Relaxed structures from a DFT study of the hcp Ru(0001) / 7 atomic planes of N-terminated rock-salt TiN(111) / hcp Ru(0001) junction

They can include metastable forms and reference structures, such as a clean host or a free molecule. Learned potentials proposed many of the starting structures, and made any amorphous part.

One of the parted halves (N28Ru45Ti21), relaxed in r2SCAN with the first 18 atoms held:
94
Lattice="8.0479 0 0 -4.024 6.9697 0 0 0 41" pbc="T T F"
Ru 0 1.549 6.5
Ru 2.683 1.549 6.5
Ru 5.365 1.549 6.5
Ru -1.341 3.872 6.5
Ru 1.341 3.872 6.5
Ru 4.024 3.872 6.5
Ru -2.683 6.195 6.5
Ru 0 6.195 6.5
Ru 2.683 6.195 6.5
Ru 0 0 8.64
Ru 2.683 0 8.64
Ru 5.365 0 8.64
Ru -1.341 2.323 8.64
Ru 1.341 2.323 8.64
Ru 4.024 2.323 8.64
Ru -2.683 4.646 8.64
Ru 0 4.646 8.64
Ru 2.683 4.646 8.64
Ru 0.002 1.551 10.767
Ru 2.682 1.553 10.784
Ru 5.366 1.553 10.785
Ru -1.335 3.874 10.778
Ru 1.34 3.883 10.778
Ru 4.023 3.878 10.785
Ru -2.686 6.198 10.766
Ru -0.006 6.195 10.778
Ru 2.683 6.203 10.767
Ru -0.001 0.005 12.894
Ru 2.68 0 12.935
Ru -1.336 2.329 12.934
Ru 4.023 2.328 12.925
Ru 1.339 2.356 12.934
Ru -2.658 4.638 12.935
Ru -0.002 4.651 12.924
Ru 2.677 4.656 12.934
Ru 1.316 6.959 12.934
Ru 0.058 1.532 14.98
Ru 2.706 1.512 14.994
Ru 5.387 1.598 14.994
Ru 3.972 3.878 14.994
Ru -2.734 6.158 14.98
Ru 2.671 6.265 14.981
Ru -1.36 3.834 15.111
Ru 1.386 3.881 15.109
Ru -0.029 6.24 15.11
N -0.003 4.655 16.55
N 3.452 0.61 16.76
N 5.793 2.704 16.76
N 2.809 3.685 16.759
N 0.524 1.688 16.918
N -2.841 5.682 16.919
N 2.3 6.599 16.917
Ti 4.018 2.332 17.631
Ti 1.701 0.376 17.787
Ti 6.871 1.305 17.785
Ti 3.481 5.317 17.786
Ti 1.149 3.32 17.874
Ti -1.742 4.324 17.873
Ti 0.575 6.325 17.874
N -0.006 0.011 19.139
N 5.16 1.019 19.08
N 2.308 2.001 19.081
N -0.569 3.01 19.123
N 4.585 3.981 19.081
N 1.702 4.993 19.123
N -1.152 5.969 19.123
Ti 3.425 0.704 20.278
Ti 0.52 1.688 20.345
Ti 5.725 2.636 20.278
Ti 2.902 3.662 20.278
Ti -2.841 5.685 20.347
Ti 2.3 6.598 20.346
Ti -0.007 4.657 20.385
N 1.714 0.346 21.432
N 6.89 1.334 21.432
N 4.017 2.334 21.421
N 1.139 3.324 21.428
N -1.735 4.333 21.428
N 3.447 5.323 21.431
N 0.576 6.317 21.428
Ti 8.039 0.01 22.978
Ti 5.165 1.006 22.957
Ti 2.291 2.002 22.957
Ti -0.587 2.995 22.984
Ti 4.589 3.993 22.957
Ti 1.719 4.987 22.985
Ti -1.159 5.988 22.985
N 3.441 0.679 23.688
N 0.569 1.671 23.697
N 5.736 2.664 23.688
N 2.869 3.658 23.689
N -0.008 4.657 23.7
N -2.884 5.649 23.697
N 2.289 6.651 23.697

One of the parted halves (Ru45), relaxed in r2SCAN with the first 18 atoms held:
45
Lattice="8.0479 0 0 -4.024 6.9697 0 0 0 41" pbc="T T F"
Ru -1.34 2.32 31.955
Ru 1.343 2.32 31.955
Ru 4.025 2.32 31.955
Ru -2.681 4.644 31.955
Ru 0.001 4.644 31.955
Ru 2.684 4.644 31.955
Ru -4.023 6.967 31.955
Ru -1.34 6.967 31.955
Ru 1.343 6.967 31.955
Ru 1.343 0.772 34.095
Ru 4.025 0.772 34.095
Ru 6.708 0.772 34.095
Ru 0.001 3.095 34.095
Ru 2.684 3.095 34.095
Ru 5.367 3.095 34.095
Ru -1.34 5.418 34.095
Ru 1.343 5.418 34.095
Ru 4.025 5.418 34.095
Ru 1.343 0.768 25.597
Ru 4.025 0.768 25.597
Ru 6.708 0.768 25.597
Ru 0.001 3.092 25.596
Ru 2.684 3.092 25.597
Ru 5.367 3.091 25.596
Ru -1.34 5.415 25.597
Ru 1.343 5.415 25.596
Ru 4.025 5.415 25.596
Ru 1.343 2.319 27.66
Ru 4.025 2.319 27.66
Ru 6.708 2.319 27.66
Ru 0.001 4.642 27.66
Ru 2.684 4.642 27.66
Ru 5.366 4.642 27.66
Ru -1.34 6.965 27.66
Ru 1.343 6.965 27.66
Ru 4.025 6.965 27.66
Ru 1.343 0.766 29.816
Ru 4.025 0.766 29.816
Ru 6.708 0.766 29.816
Ru 0.001 3.089 29.815
Ru 2.684 3.089 29.816
Ru 5.367 3.089 29.815
Ru -1.34 5.413 29.816
Ru 1.343 5.412 29.816
Ru 4.025 5.413 29.815
